Relaxed structures: Ge/Si0.875Sn0.125 on Si0.1875Ge0.8125(110)

Each layer is strained to the substrate's lattice, and an alloy is one quasirandom cell.

Bulk Si0.875Sn0.125, strained in its (110) plane (28 Si and 4 Sn atoms), relaxed in r2SCAN+rVV10:
32
Lattice="7.9323 0 0 0 11.218 0 0 0 7.8445" pbc="T T T"
Si 3.977 0.02 1.023
Si 1.997 4.145 1.021
Si 5.931 4.177 1.002
Si 3.972 5.546 1.008
Si 2.011 9.827 1.011
Si 0.003 11.215 1.002
Si 7.925 5.447 1.111
Si 5.942 9.948 1.111
Si 1.997 2.678 2.829
Si 1.981 8.304 2.833
Si 3.98 1.434 2.905
Si 7.915 1.433 2.905
Si 5.925 2.802 2.919
Si 3.999 7.018 2.907
Si 7.891 7.008 2.891
Si 5.946 8.448 2.911
Si 7.817 5.581 4.758
Si 5.938 9.961 4.758
Si 4.06 0.149 4.867
Si 7.845 0.124 4.883
Sn 1.993 4.163 4.869
Si 5.919 4.19 4.88
Si 4.056 5.679 4.887
Sn 2.004 9.839 4.888
Si 4.001 1.41 6.904
Si 7.895 1.407 6.903
Si 5.947 2.829 6.887
Sn 0.068 6.917 6.897
Si 3.912 6.916 6.908
Sn 5.846 8.551 6.869
Si 1.98 2.705 6.978
Si 2.11 8.397 6.987

A superlattice of the two layers (64 Ge, 56 Si and 8 Sn atoms), relaxed in r2SCAN:
128
Lattice="7.9323 0 0 0 11.218 0 0 0 31.7256" pbc="T T T"
Ge 0.023 0.048 0.959
Ge 3.967 0.096 1.002
Ge 2.009 4.091 1.036
Ge 5.93 4.13 0.988
Ge 3.961 5.573 0.962
Ge 2.022 9.822 0.996
Ge 0.01 5.47 1.121
Ge 5.942 9.934 1.157
Ge 0.028 1.395 3.012
Ge 5.944 2.773 3.022
Ge 0.016 6.986 3.035
Ge 3.963 6.988 2.98
Ge 1.991 8.425 3.013
Ge 5.954 8.4 3.045
Ge 3.951 1.391 3.066
Ge 2 2.808 3.094
Ge 5.958 4.198 5.018
Ge 3.977 5.618 5.019
Ge 1.984 9.786 5.043
Ge 0.003 11.203 5.019
Ge 3.974 11.184 5.045
Ge 1.985 4.222 5.067
Ge 0 5.626 5.063
Ge 5.959 9.776 5.062
Ge 0.003 1.386 7.033
Ge 3.971 1.384 7.042
Ge 5.952 2.803 7.034
Ge 3.974 6.998 7.045
Ge 1.988 2.8 7.05
Ge -0.001 6.998 7.075
Ge 1.985 8.403 7.055
Ge 5.955 8.409 7.076
Ge 0.001 0.001 9.055
Ge 3.968 0.001 9.061
Ge 1.985 4.188 9.059
Ge 5.95 4.187 9.055
Ge 0.001 5.598 9.069
Ge 3.968 5.602 9.057
Ge 1.985 9.804 9.056
Ge 5.95 9.809 9.07
Ge 3.966 1.39 11.072
Ge 7.93 1.39 11.072
Ge 1.983 2.798 11.062
Ge 5.947 2.803 11.072
Ge 3.968 6.996 11.072
Ge 7.928 6.997 11.07
Ge 1.982 8.409 11.063
Ge 5.948 8.415 11.071
Ge 3.961 0.005 13.086
Ge 7.931 0.006 13.092
Ge 1.981 4.188 13.062
Ge 5.945 4.184 13.093
Ge 3.962 5.608 13.091
Ge 7.93 5.604 13.074
Ge 1.98 9.803 13.068
Ge 5.945 9.804 13.077
Ge 0.005 1.377 15.129
Ge 3.95 1.374 15.121
Ge 1.979 2.833 15.09
Ge 5.942 2.802 15.121
Ge 0.002 6.988 15.086
Ge 3.954 6.989 15.119
Ge 1.976 8.436 15.091
Ge 5.946 8.411 15.082
Si 5.946 4.244 17.048
Si 1.975 4.254 17.028
Si 7.911 5.587 17.033
Si 5.945 9.828 17.01
Si 3.975 5.581 17.079
Si 1.973 9.822 17.053
Si 3.971 11.155 17.058
Si 7.913 11.168 17.077
Si 1.982 2.684 18.773
Si 3.989 1.439 18.881
Si 7.894 1.438 18.926
Si 5.93 2.829 18.934
Si 7.879 7.031 18.901
Si 1.975 8.299 18.861
Si 5.939 8.459 18.916
Si 4.001 7.033 18.961
Si 7.819 5.564 20.739
Si 5.928 9.997 20.743
Sn 1.996 4.142 20.849
Si 7.841 0.146 20.904
Si 4.053 0.187 20.867
Si 5.914 4.192 20.901
Si 4.05 5.675 20.912
Sn 2.003 9.865 20.89
Sn 5.844 8.558 22.845
Si 3.999 1.423 22.911
Si 7.893 1.419 22.918
Si 5.946 2.836 22.901
Sn 0.071 6.924 22.872
Si 3.907 6.925 22.916
Si 1.977 2.714 22.981
Si 2.11 8.411 22.985
Si 0.001 0.001 24.846
Si 5.931 4.192 24.846
Si 3.976 0.023 24.862
Si 1.995 4.161 24.864
Si 7.924 5.465 24.945
Si 3.97 5.558 24.853
Si 2.008 9.835 24.856
Si 5.942 9.948 24.945
Si 3.979 1.444 26.736
Si 7.916 1.441 26.738
Si 1.996 2.69 26.674
Si 3.998 7.029 26.741
Si 7.894 7.018 26.731
Si 1.982 8.314 26.678
Si 5.927 2.809 26.753
Si 5.946 8.452 26.751
Si 7.817 5.591 28.599
Si 5.938 9.968 28.598
Si 4.062 0.149 28.689
Si 7.845 0.124 28.702
Sn 1.995 4.179 28.72
Si 5.923 4.206 28.7
Si 4.062 5.685 28.706
Sn 2.004 9.846 28.736
Si 4.014 1.436 30.697
Si 7.891 1.429 30.689
Si 5.953 2.833 30.681
Sn 0.061 6.934 30.738
Si 3.924 6.936 30.706
Sn 5.847 8.57 30.723
Si 1.984 2.682 30.805
Si 2.116 8.377 30.818
